Relaxed crystal structures

Y4Pt3 (R-3), relaxed in r2SCAN:
{"group": "R-3", "cell": {"a": 12.105, "c": 7.733}, "sites": [["Y", "3a", 0, 0, 0], ["Y", "3b", 0, 0, 0.5], ["Y", "18f", 0.0301, 0.4511, 0.2995], ["Pt", "18f", 0.0418, 0.2128, 0.26]]}

Y4Pt3 (I-43d), relaxed in PBEsol:
{"group": "I-43d", "cell": {"a": 8.623}, "sites": [["Y", "16c", 0.0635, 0.0635, 0.0635], ["Pt", "12a", 0.375, 0, 0.25]]}
